Relaxed structures from a DFT study of SiH3N(C(CH3)(NCH3))(CH3) adsorbed on Ru/Si-terminated CsCl-type RuSi(110)

They can include metastable forms and reference structures, such as a clean host or a free molecule. Learned potentials proposed many of the starting structures, and made any amorphous part.

A slab (C4H12N2Ru32Si33), relaxed in rev-vdW-DF2 with the first 32 atoms held:
83
Lattice="10.1525 0 0 -3.3842 9.5719 0 0 0 25" pbc="T T F"
Ru 0.846 1.196 6
Si 3.384 1.196 6
Ru 5.922 1.196 6
Si 8.46 1.196 6
Si 0 3.59 6
Ru 2.538 3.59 6
Si 5.076 3.59 6
Ru 7.614 3.59 6
Ru -0.846 5.982 6
Si 1.692 5.982 6
Ru 4.23 5.982 6
Si 6.768 5.982 6
Si -1.692 8.375 6
Ru 0.846 8.375 6
Si 3.384 8.375 6
Ru 5.922 8.375 6
Si 0 0 8.072
Ru 2.538 0 8.072
Si 5.076 0 8.072
Ru 7.614 0 8.072
Ru -0.846 2.393 8.072
Si 1.692 2.393 8.072
Ru 4.23 2.393 8.072
Si 6.768 2.393 8.072
Si -1.692 4.786 8.072
Ru 0.846 4.786 8.072
Si 3.384 4.786 8.072
Ru 5.922 4.786 8.072
Ru -2.538 7.179 8.072
Si 0 7.179 8.072
Ru 2.538 7.179 8.072
Si 5.076 7.179 8.072
Ru 0.783 1.235 10.127
Ru 5.924 1.2 10.074
Ru 2.537 3.579 10.077
Ru 4.29 5.94 10.14
Ru -0.889 6.011 10.141
Si 1.706 5.988 10.149
Ru 5.963 8.345 10.139
Ru 0.846 8.373 10.072
Si 3.382 1.195 10.158
Si 8.454 1.202 10.207
Si 0.008 3.597 10.201
Si 5.052 3.558 10.159
Ru 7.614 3.599 10.161
Si 6.776 5.978 10.166
Si -1.676 8.4 10.156
Si 3.375 8.38 10.163
Ru 2.549 0.015 12.093
Ru 4.208 2.368 12.11
Ru 0.909 4.818 12.097
Ru 2.532 7.179 12.106
Ru 4.187 9.565 12.111
Si 0.002 0.008 12.197
Si 6.719 2.347 12.159
Si 0.029 7.213 12.221
Si 5.004 7.207 12.237
Ru -0.838 2.397 12.298
Si 1.699 2.41 12.283
Si -1.552 4.777 12.31
Si 3.398 4.794 12.294
Ru 5.927 4.767 12.312
Ru 7.581 7.183 12.309
Si 1.677 9.547 12.342
H 5.874 4.379 13.957
H -2.341 7.401 13.97
Si 6.947 5.823 14.153
N 8.858 2.509 14.445
N -1.694 4.827 14.546
H 8.102 0.557 14.735
H 9.859 0.736 14.916
H -0.494 6.544 14.873
C 8.896 1.214 15.138
C 8.351 3.51 15.093
H 0.339 4.99 15.148
C -0.61 5.532 15.282
H 6.347 6.247 15.46
H 8.783 1.306 16.226
H 6.928 2.611 16.444
C 7.69 3.404 16.446
H -0.85 5.611 16.357
H 7.203 4.353 16.701
H 8.413 3.168 17.242

A slab (C4H12N2Ru32Si33), relaxed in rev-vdW-DF2 with the first 32 atoms held:
83
Lattice="10.1525 0 0 -3.3842 9.5719 0 0 0 25" pbc="T T F"
Ru 0.846 1.196 6
Si 3.384 1.196 6
Ru 5.922 1.196 6
Si 8.46 1.196 6
Si 0 3.59 6
Ru 2.538 3.59 6
Si 5.076 3.59 6
Ru 7.614 3.59 6
Ru -0.846 5.982 6
Si 1.692 5.982 6
Ru 4.23 5.982 6
Si 6.768 5.982 6
Si -1.692 8.375 6
Ru 0.846 8.375 6
Si 3.384 8.375 6
Ru 5.922 8.375 6
Si 0 0 8.072
Ru 2.538 0 8.072
Si 5.076 0 8.072
Ru 7.614 0 8.072
Ru -0.846 2.393 8.072
Si 1.692 2.393 8.072
Ru 4.23 2.393 8.072
Si 6.768 2.393 8.072
Si -1.692 4.786 8.072
Ru 0.846 4.786 8.072
Si 3.384 4.786 8.072
Ru 5.922 4.786 8.072
Ru -2.538 7.179 8.072
Si 0 7.179 8.072
Ru 2.538 7.179 8.072
Si 5.076 7.179 8.072
Ru 5.9 8.351 10.034
Ru 0.834 1.23 10.082
Ru 5.927 1.199 10.085
Ru 2.493 3.624 10.149
Ru 7.664 3.559 10.148
Ru 4.221 5.963 10.091
Ru 0.841 8.367 10.087
Si 8.472 1.132 10.17
Si 3.405 1.188 10.175
Si -0.008 3.581 10.171
Si 5.083 3.6 10.179
Ru -0.813 5.961 10.154
Si 1.708 6.002 10.169
Si 6.762 6 10.186
Si -1.723 8.412 10.194
Si 3.378 8.37 10.173
Ru 4.268 2.412 12.122
Ru 5.924 4.809 12.13
Ru 2.534 7.165 12.123
Ru -2.579 7.301 12.136
Ru -0.822 9.564 12.13
Ru 4.228 9.551 12.121
Si 1.759 2.304 12.151
Si 6.761 2.416 12.226
Si 8.389 4.935 12.233
Si 5.093 7.216 12.239
Si 5.098 0.008 12.286
Ru 9.326 2.296 12.29
Ru 0.793 4.748 12.328
Si 3.401 4.792 12.254
Si -0.006 7.183 12.256
Si 0.141 0.135 12.915
H 8.796 2.21 13.868
H 1.008 4.904 13.997
Si 0.04 3.385 14.174
N 0.323 0.201 14.829
H 5.772 8.163 15.002
N 1.239 2.358 15.141
H -0.729 3.985 15.314
H 2.343 4.133 15.344
H -2.697 7.716 15.337
C 1.095 1.059 15.502
C 6.702 8.509 15.475
H 3.264 2.678 15.724
C 2.276 3.15 15.824
H 3.001 0.626 16.319
H 6.5 8.66 16.544
C 1.947 0.566 16.641
H 2.043 3.3 16.891
H -1.642 9.096 16.89
H 1.843 1.182 17.544

A slab (C4H12N2Ru32Si33), relaxed in rev-vdW-DF2 with the first 32 atoms held:
83
Lattice="10.1525 0 0 -3.3842 9.5719 0 0 0 25" pbc="T T F"
Ru 0.846 1.196 6
Si 3.384 1.196 6
Ru 5.922 1.196 6
Si 8.46 1.196 6
Si 0 3.59 6
Ru 2.538 3.59 6
Si 5.076 3.59 6
Ru 7.614 3.59 6
Ru -0.846 5.982 6
Si 1.692 5.982 6
Ru 4.23 5.982 6
Si 6.768 5.982 6
Si -1.692 8.375 6
Ru 0.846 8.375 6
Si 3.384 8.375 6
Ru 5.922 8.375 6
Si 0 0 8.072
Ru 2.538 0 8.072
Si 5.076 0 8.072
Ru 7.614 0 8.072
Ru -0.846 2.393 8.072
Si 1.692 2.393 8.072
Ru 4.23 2.393 8.072
Si 6.768 2.393 8.072
Si -1.692 4.786 8.072
Ru 0.846 4.786 8.072
Si 3.384 4.786 8.072
Ru 5.922 4.786 8.072
Ru -2.538 7.179 8.072
Si 0 7.179 8.072
Ru 2.538 7.179 8.072
Si 5.076 7.179 8.072
Ru 5.965 1.169 10.139
Ru 7.675 3.547 10.14
Ru 2.535 3.587 10.074
Ru -0.836 5.987 10.077
Ru 4.233 5.983 10.072
Si 6.768 5.967 10.15
Ru 0.789 8.422 10.127
Ru 5.881 8.407 10.141
Ru 0.838 1.194 10.161
Si 3.377 1.201 10.208
Si 8.468 1.191 10.166
Si 0.021 3.623 10.159
Si 5.069 3.597 10.163
Si 1.693 5.986 10.158
Si -1.696 8.366 10.201
Si 3.366 8.353 10.157
Ru 4.223 2.437 12.111
Ru 0.862 4.816 12.11
Ru 5.921 4.792 12.106
Ru 7.606 7.11 12.097
Ru 2.528 7.164 12.093
Si 1.719 2.455 12.159
Si 6.718 2.452 12.237
Si 5.054 7.141 12.221
Si 1.686 9.568 12.197
Ru 7.6 0.032 12.308
Ru -0.825 2.396 12.312
Si 3.403 4.81 12.341
Si 8.458 4.771 12.294
Si -0.013 7.167 12.283
Si -3.328 9.444 12.311
Ru -0.847 9.563 12.299
H -0.48 2.58 13.957
H 4.089 9.316 13.97
Si 8.673 1.084 14.153
N 2.28 0.385 14.447
N 6.729 9.562 14.548
H 3.869 1.749 14.732
H 4.286 0.034 14.92
H 5.508 7.861 14.877
C 1.168 0.529 15.095
C 3.514 0.784 15.139
H 7.249 7.593 15.159
C 6.422 8.308 15.288
H 8.072 1.508 15.46
H 3.389 0.863 16.226
C 1.048 1.189 16.448
H 1.528 2.179 16.437
H 6.265 8.512 16.362
H -0.009 1.319 16.71
H 1.526 0.596 17.243

A slab (C4H12N2Ru32Si33), relaxed in rev-vdW-DF2 with the first 32 atoms held:
83
Lattice="10.1525 0 0 -3.3842 9.5719 0 0 0 25" pbc="T T F"
Ru 0.846 1.196 6
Si 3.384 1.196 6
Ru 5.922 1.196 6
Si 8.46 1.196 6
Si 0 3.59 6
Ru 2.538 3.59 6
Si 5.076 3.59 6
Ru 7.614 3.59 6
Ru -0.846 5.982 6
Si 1.692 5.982 6
Ru 4.23 5.982 6
Si 6.768 5.982 6
Si -1.692 8.375 6
Ru 0.846 8.375 6
Si 3.384 8.375 6
Ru 5.922 8.375 6
Si 0 0 8.072
Ru 2.538 0 8.072
Si 5.076 0 8.072
Ru 7.614 0 8.072
Ru -0.846 2.393 8.072
Si 1.692 2.393 8.072
Ru 4.23 2.393 8.072
Si 6.768 2.393 8.072
Si -1.692 4.786 8.072
Ru 0.846 4.786 8.072
Si 3.384 4.786 8.072
Ru 5.922 4.786 8.072
Ru -2.538 7.179 8.072
Si 0 7.179 8.072
Ru 2.538 7.179 8.072
Si 5.076 7.179 8.072
Ru 5.9 8.351 10.034
Ru 0.834 1.23 10.082
Ru 5.927 1.199 10.085
Ru 2.493 3.624 10.149
Ru 7.664 3.559 10.148
Ru 4.221 5.964 10.091
Ru 0.841 8.367 10.087
Si 8.472 1.132 10.17
Si 3.405 1.188 10.175
Si -0.008 3.582 10.171
Si 5.083 3.6 10.179
Ru -0.813 5.961 10.154
Si 1.708 6.002 10.169
Si 6.762 6 10.186
Si -1.723 8.412 10.194
Si 3.378 8.37 10.173
Ru 4.268 2.412 12.121
Ru 5.924 4.809 12.13
Ru 2.533 7.165 12.124
Ru -2.579 7.302 12.136
Ru -0.822 9.565 12.131
Ru 4.228 9.551 12.122
Si 1.759 2.305 12.151
Si 6.761 2.416 12.226
Si 8.389 4.935 12.233
Si 5.093 7.215 12.238
Si 5.098 0.008 12.286
Ru 9.325 2.297 12.29
Ru 0.793 4.748 12.328
Si 3.401 4.793 12.253
Si -0.006 7.183 12.256
Si 0.144 0.136 12.918
H 8.796 2.211 13.867
H 1.008 4.906 13.997
Si 0.039 3.387 14.173
N 0.322 0.204 14.832
H 5.781 8.156 14.988
N 1.239 2.361 15.139
H -0.731 3.987 15.313
H 2.372 4.12 15.312
H -2.691 7.726 15.364
C 1.087 1.065 15.51
C 6.697 8.513 15.479
H 3.253 2.662 15.767
C 2.273 3.155 15.823
H 2.979 0.601 16.342
H 6.469 8.67 16.542
C 1.923 0.581 16.663
H 2.014 3.346 16.878
H -1.695 9.125 16.943
H 1.835 1.226 17.548

A slab (C4H12N2Ru32Si33), relaxed in rev-vdW-DF2 with the first 32 atoms held:
83
Lattice="10.1525 0 0 -3.3842 9.5719 0 0 0 25" pbc="T T F"
Ru 0.846 1.196 6
Si 3.384 1.196 6
Ru 5.922 1.196 6
Si 8.46 1.196 6
Si 0 3.59 6
Ru 2.538 3.59 6
Si 5.076 3.59 6
Ru 7.614 3.59 6
Ru -0.846 5.982 6
Si 1.692 5.982 6
Ru 4.23 5.982 6
Si 6.768 5.982 6
Si -1.692 8.375 6
Ru 0.846 8.375 6
Si 3.384 8.375 6
Ru 5.922 8.375 6
Si 0 0 8.072
Ru 2.538 0 8.072
Si 5.076 0 8.072
Ru 7.614 0 8.072
Ru -0.846 2.393 8.072
Si 1.692 2.393 8.072
Ru 4.23 2.393 8.072
Si 6.768 2.393 8.072
Si -1.692 4.786 8.072
Ru 0.846 4.786 8.072
Si 3.384 4.786 8.072
Ru 5.922 4.786 8.072
Ru -2.538 7.179 8.072
Si 0 7.179 8.072
Ru 2.538 7.179 8.072
Si 5.076 7.179 8.072
Ru 0.84 1.19 10.088
Ru 5.904 1.208 10.083
Ru 2.473 3.598 10.089
Ru 7.616 3.588 10.083
Ru -0.791 5.94 10.144
Ru 4.225 6.016 10.086
Ru 5.917 8.384 10.089
Si 3.371 1.212 10.16
Si 8.458 1.186 10.166
Si -0.015 3.563 10.17
Si 5.045 3.625 10.195
Si 1.741 5.951 10.224
Si 6.763 5.976 10.168
Ru 0.914 8.329 10.159
Si -1.722 8.395 10.175
Si 3.407 8.384 10.155
Ru 2.546 0.025 12.111
Ru 7.566 -0.001 12.109
Ru 4.195 2.43 12.105
Ru 9.303 2.366 12.116
Ru 5.961 4.778 12.132
Si -0.116 7.239 12.121
Ru 7.575 7.174 12.111
Si 5.054 0.075 12.225
Si 1.716 2.422 12.241
Si 6.775 2.394 12.216
Ru 0.86 4.787 12.349
Si 8.456 4.782 12.277
Ru 2.656 7.053 12.349
Si 5.091 7.119 12.271
Si 6.763 9.553 12.284
Si 3.538 4.739 12.953
H 2.476 7.819 13.82
H 0.639 4.697 14.053
Si 1.374 6.303 14.174
H 4.324 2.462 14.434
N 3.701 4.418 14.848
H 0.25 7.045 14.822
C 4.516 3.245 15.192
H 5.597 3.458 15.173
N 2.325 6.066 15.721
C 3.351 5.215 15.855
H 4.217 2.831 16.166
H 1.143 7.583 16.54
C 2.067 7.046 16.78
H 2.881 7.787 16.852
H 5.072 4.687 17.046
C 4.108 5.189 17.158
H 4.295 6.214 17.503
H 1.936 6.559 17.757
H 3.536 4.675 17.947
